Relaxed structures: Pnma SrRuO3(010) on Cmcm HfGe2(010)

1 cell of SrRuO3(010) on 2 of HfGe2(010), with [001] along [101]; the film is strained by −3.6% and −5.0% in the plane and +4.7% along its normal. The learned potential PET-MAD placed the film on the substrate, for up to three pairs of terminations. DFT then relaxed up to 6 Å on each side of the interface, with the rest of the substrate held and the rest of the film rigid, and the same atoms of each slab alone.

The interface (16 Ge, 8 Hf, 18 O, 6 Ru and 6 Sr atoms), relaxed in r2SCAN+rVV10:
54
Lattice="3.7328 3.7797 0 -3.7328 3.7797 0 0 0 38.4" pbc="T T F"
Ge 0.933 1.896 6.903
Ge -0.93 3.79 6.922
Ge 2.803 3.79 6.922
Ge 0.933 5.676 6.903
Hf -0.933 1.889 9.211
Hf -0.933 5.669 9.211
Ge -2.8 3.778 9.572
Ge 0.933 3.778 9.572
Ge -0.933 3.78 11.466
Ge 2.8 3.78 11.466
Hf 0.933 1.89 12.162
Hf 0.933 5.67 12.162
Ge -0.933 1.89 14.319
Ge -2.8 3.78 14.311
Ge 0.933 3.78 14.311
Ge -0.933 5.67 14.319
Hf -0.943 3.767 16.466
Hf 2.817 3.764 16.464
Ge 0.939 1.903 17.143
Ge 0.942 5.643 17.11
Ge -0.911 5.624 18.747
Ge -0.931 1.821 18.751
Hf -2.778 3.685 19.875
Hf 0.97 3.743 19.859
O 0.844 1.341 21.248
Ru -1.062 1.939 21.175
O -0.449 3.855 21.243
Ru -1.002 5.787 21.166
O 2.082 3.853 21.511
O 0.843 6.383 21.547
O -0.947 2.109 23.398
O -1.174 5.688 23.4
Sr -3.01 3.99 23.522
Sr 0.715 3.986 23.512
O 2.292 3.883 25.345
O 0.816 6.176 25.339
Ru -1.056 1.989 25.481
Ru -1.047 5.78 25.48
O -0.672 3.884 25.636
O 0.817 1.601 25.655
O -1.261 1.787 27.535
Sr -2.812 3.799 27.535
Sr 0.897 3.775 27.535
O -0.848 5.984 27.535
O 0.826 1.761 29.354
O -0.823 3.871 29.354
Ru -1.041 1.982 29.59
Ru -1.041 5.761 29.59
O 2.474 3.872 29.826
O 0.825 5.982 29.826
O -0.821 2.176 31.644
Sr -3.003 3.943 31.644
Sr 0.754 3.968 31.644
O -1.233 5.539 31.644

The strained slab of Pnma SrRuO3(010) alone (18 O, 6 Ru and 6 Sr atoms), relaxed in r2SCAN+rVV10:
30
Lattice="3.7328 3.7797 0 -3.7328 3.7797 0 0 0 24" pbc="T T F"
O 0.807 1.728 6.749
O -0.785 3.895 6.79
Ru -1.019 2.027 7.068
Ru -1.082 5.746 7.065
O 2.443 3.887 7.192
O 0.814 6.016 7.199
Sr -3.035 3.938 8.999
Sr 0.761 4.01 9.006
O -0.865 2.202 9.058
O -1.279 5.614 9.058
O 2.297 3.882 10.912
O 0.819 6.166 10.896
Ru -1.056 1.986 11.12
Ru -1.045 5.782 11.119
O 0.817 1.591 11.289
O -0.654 3.885 11.277
O -1.264 1.792 13.145
Sr -2.815 3.805 13.145
Sr 0.894 3.78 13.145
O -0.851 5.989 13.145
O 0.823 1.767 14.964
O -0.826 3.876 14.964
Ru -1.044 1.987 15.2
Ru -1.044 5.767 15.2
O 2.471 3.877 15.435
O 0.822 5.987 15.435
O -0.824 2.182 17.254
Sr -3.006 3.949 17.254
Sr 0.751 3.974 17.254
O -1.236 5.544 17.254
